Relaxed structures from a DFT study of C on O's site in a stack of monoclinic HfO2(010) between TiN(001) electrodes with 3.7 more O per nm²

They can include metastable forms and reference structures, such as a clean host or a free molecule. Learned potentials proposed many of the starting structures, and made any amorphous part.

A periodic cell (CHf56N60O119Ti60), relaxed in r2SCAN:
296
Lattice="10.59 0 0 3.6134 10.0883 0 -0.6001 1.0899 30.2853" pbc="T T T"
N 8.763 0.348 0.04
N 4.687 1.199 0.104
N 11.149 2.054 0.096
N 7.033 2.882 0.101
N 2.942 3.746 0.066
N 9.404 4.536 0.124
N 11.806 6.206 0.077
N 7.675 7.083 0.094
N 3.535 7.964 0.055
N 10.023 8.745 0.136
N 5.926 9.654 0.094
N 5.314 5.425 0.156
N 6.733 0.781 2.121
N 2.622 1.628 2.118
N 9.1 2.458 2.115
N 4.985 3.3 2.118
N 11.474 4.141 2.118
N 7.355 4.985 2.149
N 3.251 5.838 2.118
N 9.724 6.649 2.121
N 5.614 7.529 2.11
N 12.082 8.337 2.106
N 3.861 10.034 2.11
Ti 8.793 0.347 2.156
Ti 4.676 1.186 2.18
Ti 11.159 2.044 2.16
Ti 7.038 2.897 2.188
Ti 2.933 3.734 2.173
Ti 9.411 4.551 2.186
Ti 5.316 5.419 2.193
Ti 11.783 6.23 2.18
Ti 7.665 7.087 2.19
Ti 3.555 7.95 2.163
Ti 10.022 8.754 2.186
N 7.98 9.188 2.152
Ti 5.92 9.624 2.175
Ti 4.989 3.303 4.248
Ti 5.616 7.51 4.217
Ti 12.086 8.35 4.229
N 8.793 0.359 4.261
Ti 6.741 0.772 4.276
N 4.68 1.201 4.274
Ti 2.623 1.624 4.268
N 11.161 2.045 4.26
Ti 9.112 2.453 4.255
N 7.051 2.878 4.268
N 2.938 3.731 4.256
Ti 11.479 4.142 4.283
N 9.418 4.556 4.27
Ti 7.358 4.976 4.305
N 5.308 5.406 4.279
Ti 3.256 5.838 4.271
N 11.782 6.245 4.264
Ti 9.722 6.657 4.268
N 7.671 7.08 4.278
N 3.558 7.935 4.263
N 10.04 8.76 4.274
Ti 7.982 9.191 4.321
N 5.924 9.607 4.302
Ti 3.871 10.03 4.28
Ti 8.782 0.342 6.347
Ti 7.054 2.865 6.344
Ti 2.949 3.74 6.332
Ti 11.782 6.274 6.343
N 6.737 0.772 6.422
Ti 4.676 1.205 6.374
N 2.626 1.615 6.432
Ti 0.578 2.072 6.357
N 9.117 2.449 6.432
N 4.995 3.309 6.389
N 11.485 4.164 6.417
Ti 9.429 4.541 6.35
N 7.369 4.961 6.436
Ti 5.321 5.441 6.369
N 3.25 5.84 6.408
N 9.723 6.656 6.419
Ti 7.647 7.081 6.373
N 5.621 7.502 6.397
Ti 3.569 7.925 6.37
N 12.083 8.35 6.379
Ti 10.032 8.755 6.367
N 7.979 9.187 6.445
Ti 5.93 9.561 6.384
N 3.88 10.028 6.397
N 8.817 0.333 8.448
N 4.681 1.216 8.445
N 0.612 2.068 8.436
N 7.057 2.836 8.408
N 2.944 3.757 8.396
N 7.674 7.062 8.414
N 3.472 7.945 8.355
Ti 3.807 9.969 8.43
N 9.455 4.521 8.472
N 5.327 5.408 8.453
Ti 3.248 5.945 8.544
N 11.765 6.293 8.468
N 10.04 8.75 8.486
Ti 8.083 9.221 8.529
Ti 6.787 0.849 8.565
Ti 2.617 1.735 8.558
Ti 9.217 2.447 8.633
Ti 4.92 3.335 8.615
Ti 11.524 4.215 8.582
Ti 7.385 4.817 8.585
Ti 9.707 6.598 8.569
N 5.928 9.571 8.712
Ti 12.019 8.356 8.771
Ti 5.815 7.331 8.918
C 5.257 9.246 9.883
O 4.787 3.352 10.418
O 9.304 6.644 10.439
O 2.428 1.663 10.543
O 9.612 2.022 10.541
O 1.27 4.3 10.529
O 7.437 4.319 10.499
O 3.364 6.411 10.46
O 8.21 9.304 10.521
O 7.02 1 10.565
O 11.763 8.639 10.628
O 6.199 6.864 10.809
Hf 9.796 8.36 11.448
Hf 0.83 2.551 11.501
Hf 6.299 2.75 11.464
Hf 4.577 7.95 11.483
Hf 8.723 0.475 11.763
Hf 7.885 5.757 11.849
Hf 7.029 10.41 11.818
Hf 2.579 5.338 11.983
O 5 1.473 12.511
O 10.246 1.468 12.817
O 9.447 6.858 12.807
O 3.018 9.08 12.79
O 4.105 6.55 12.881
O 5.7 9.123 12.89
O 7.631 1.73 13.011
O 1.096 3.994 13.009
O 6.426 4.113 12.977
O 8.973 4.37 12.993
O 10.954 9.301 12.957
O 2.245 1.597 13.083
O 3.699 4.107 13.098
O 12.084 6.567 13.112
O 8.3 9.162 13.067
O 6.857 6.56 13.372
Hf 10.456 5.483 13.956
Hf 4.393 10.413 14.029
Hf 9.649 10.534 14.034
Hf 5.206 5.401 14.072
Hf 7.881 3.3 14.431
Hf 12.318 8.214 14.39
Hf 2.53 3.171 14.508
Hf 7.047 8.209 14.511
O 6.179 2.149 15.129
O 0.894 2.028 15.225
O 10.68 7.157 15.183
O 5.361 7.132 15.256
O 3.136 9.554 15.443
O 9.312 4.57 15.52
O 8.481 9.616 15.548
O 11.112 9.628 15.526
O 4.005 4.532 15.587
O 1.347 4.552 15.566
O 6.668 4.571 15.603
O 5.813 9.609 15.551
O 8.808 2.103 15.833
O 2.68 7.115 15.842
O 3.555 2.046 15.852
O 8.014 7.146 15.923
Hf 5.234 3.158 16.625
Hf 10.513 3.163 16.59
Hf 4.361 8.191 16.614
Hf 9.71 8.214 16.606
Hf 2.614 5.429 17.045
Hf 12.358 10.499 17.021
Hf 7.933 5.439 17.071
Hf 7.083 10.466 17.051
O 5.173 1.449 17.75
O 10.45 1.451 17.732
O 4.307 6.502 17.77
O 9.645 6.498 17.753
O 1.191 4.04 18.087
O 6.486 4.043 18.11
O 2.981 9.097 18.13
O 5.643 9.083 18.082
O 10.947 9.101 18.078
O 3.838 4.034 18.167
O 9.134 4.04 18.159
O 8.297 9.084 18.164
O 2.525 1.453 18.492
O 7.815 1.465 18.483
O 6.98 6.495 18.509
O 12.274 6.498 18.5
Hf 5.264 5.426 19.203
Hf 10.569 5.423 19.201
Hf 4.422 10.474 19.18
Hf 9.727 10.472 19.202
Hf 2.569 3.164 19.631
Hf 7.863 3.172 19.641
Hf 7.026 8.216 19.632
Hf 12.321 8.211 19.628
O 0.858 2.093 20.327
O 6.157 2.096 20.343
O 5.322 7.137 20.34
O 10.613 7.143 20.331
O 4.002 4.555 20.677
O 9.298 4.555 20.681
O 3.164 9.594 20.656
O 5.802 9.597 20.733
O 8.454 9.604 20.671
O 11.103 9.599 20.739
O 1.35 4.542 20.752
O 6.646 4.549 20.768
O 3.506 2.101 21.085
O 8.828 2.096 21.065
O 2.677 7.134 21.071
O 7.973 7.142 21.077
Hf 5.209 3.171 21.793
Hf 10.516 3.157 21.786
Hf 4.37 8.204 21.771
Hf 9.672 8.205 21.784
Hf 2.615 5.418 22.221
Hf 7.917 5.451 22.229
Hf 7.062 10.467 22.212
Hf 12.373 10.485 22.215
O -0.131 1.468 22.971
O 5.123 1.492 22.967
O 4.303 6.503 22.962
O 9.605 6.518 22.971
O 1.195 4.008 23.289
O 3.824 4.024 23.302
O 6.474 4.045 23.313
O 9.151 4.068 23.322
O 2.984 9.088 23.287
O 5.63 9.06 23.254
O 8.281 9.092 23.263
O 10.948 9.079 23.263
O 7.791 1.514 23.584
O 1.62 6.503 23.593
O 6.943 6.508 23.643
O 2.484 1.414 23.677
Hf 9.759 10.473 24.319
Hf 5.268 5.433 24.369
Hf 10.591 5.411 24.38
Hf 4.413 10.396 24.378
Hf 2.612 3.097 24.808
Hf 7.921 3.206 24.799
Hf 7.091 8.23 24.819
Hf 12.367 8.179 24.805
O 5.48 7.013 25.648
O 10.76 7.113 25.642
O 6.391 1.958 25.669
O 8.575 9.531 25.73
O 1.049 1.819 25.829
O 3.999 4.461 25.777
O 3.238 9.332 25.8
O 11.194 9.695 25.836
O 1.354 4.345 25.892
O 9.367 4.568 25.863
O 5.806 9.521 25.851
O 9.032 2.093 26.043
O 2.776 6.801 25.986
O 8.202 7.085 26.03
O 6.696 4.452 26.056
O 3.652 2.024 26.285
Hf 9.775 8.367 26.833
Hf 5.228 3.134 26.942
Hf 4.255 7.992 26.861
Hf 10.512 3.144 27.195
Hf 7.977 1.036 27.421
Hf 2.552 5.251 27.383
Hf 8.135 5.577 27.352
Hf 5.935 10.873 27.4
O 9.913 1.256 28.237
O 11.204 5.045 28.219
O 6.35 2.009 28.272
O 1.732 2.597 28.259
O 8.726 3.755 28.273
O 4.161 4.274 28.314
O 5.047 9.098 28.333
O 11.099 9.342 28.294
O 6.535 6.014 28.375
O 3.085 6.96 28.365
O 9.127 7.228 28.362
O 7.543 10.332 28.37
Ti 10.965 5.253 30.123
Ti 8.525 3.625 30.247
Ti 6.644 6.093 30.183
Ti 7.485 10.265 30.174
Ti 3.172 11.109 30.156
Ti 6.16 1.921 30.269
Ti 1.98 2.663 30.258
Ti 4.362 4.355 30.277
Ti 2.706 6.981 30.259
Ti 9.082 7.657 30.259
Ti 5.04 8.697 30.269
Ti 11.433 9.359 30.253
